Relaxed crystal structures

Ba3Fe3TaSi2O14 (P321), relaxed in HSE06:
{"group": "P321", "cell": {"a": 8.595, "c": 5.228}, "sites": [["Ba", "3e", 0.4295, 0, 0], ["Fe", "3f", 0.746, 0, 0.5], ["Ta", "1a", 0, 0, 0], ["Si", "2d", "1/3", "2/3", 0.5225], ["O", "2d", "1/3", "2/3", 0.2174], ["O", "6g", 0.1027, 0.215, 0.224], ["O", "6g", 0.1755, 0.699, 0.646]]}

Ba3Fe3Ge2TaO14 (P321), relaxed in HSE06:
{"group": "P321", "cell": {"a": 8.699, "c": 5.258}, "sites": [["Ba", "3e", 0.4255, 0, 0], ["Fe", "3f", 0.7526, 0, 0.5], ["Ta", "1a", 0, 0, 0], ["Ge", "2d", "1/3", "2/3", 0.5206], ["O", "2d", "1/3", "2/3", 0.1948], ["O", "6g", 0.0977, 0.2116, 0.2254], ["O", "6g", 0.1676, 0.702, 0.6562]]}

Ba3Fe3NbSi2O14 (P321), relaxed in HSE06:
{"group": "P321", "cell": {"a": 8.589, "c": 5.227}, "sites": [["Ba", "3e", 0.4289, 0, 0], ["Fe", "3f", 0.7464, 0, 0.5], ["Nb", "1a", 0, 0, 0], ["Si", "2d", "1/3", "2/3", 0.5227], ["O", "2d", "1/3", "2/3", 0.2176], ["O", "6g", 0.1022, 0.2146, 0.224], ["O", "6g", 0.1756, 0.6994, 0.6463]]}

Sr3Fe3NbSi2O14 (P321), relaxed in HSE06:
{"group": "P321", "cell": {"a": 8.338, "c": 5.127}, "sites": [["Sr", "3e", 0.4279, 0, 0], ["Fe", "3f", 0.7502, 0, 0.5], ["Nb", "1a", 0, 0, 0], ["Si", "2d", "1/3", "2/3", 0.4614], ["O", "2d", "1/3", "2/3", 0.7728], ["O", "6g", 0.0872, 0.2181, 0.77], ["O", "6g", 0.1661, 0.6906, 0.3306]]}

Ba3Fe3Ge2NbO14 (P321), relaxed in HSE06:
{"group": "P321", "cell": {"a": 8.693, "c": 5.255}, "sites": [["Ba", "3e", 0.425, 0, 0], ["Fe", "3f", 0.753, 0, 0.5], ["Nb", "1a", 0, 0, 0], ["Ge", "2d", "1/3", "2/3", 0.5208], ["O", "2d", "1/3", "2/3", 0.1949], ["O", "6g", 0.097, 0.2111, 0.2256], ["O", "6g", 0.1676, 0.7022, 0.6564]]}

Ba3Ga3Ge2TaO14 (P321), relaxed in HSE06:
{"group": "P321", "cell": {"a": 8.667, "c": 5.213}, "sites": [["Ba", "3e", 0.4244, 0, 0], ["Ga", "3f", 0.749, 0, 0.5], ["Ta", "1a", 0, 0, 0], ["Ge", "2d", "1/3", "2/3", 0.5178], ["O", "2d", "1/3", "2/3", 0.1898], ["O", "6g", 0.1028, 0.2128, 0.2274], ["O", "6g", 0.1673, 0.702, 0.6555]]}
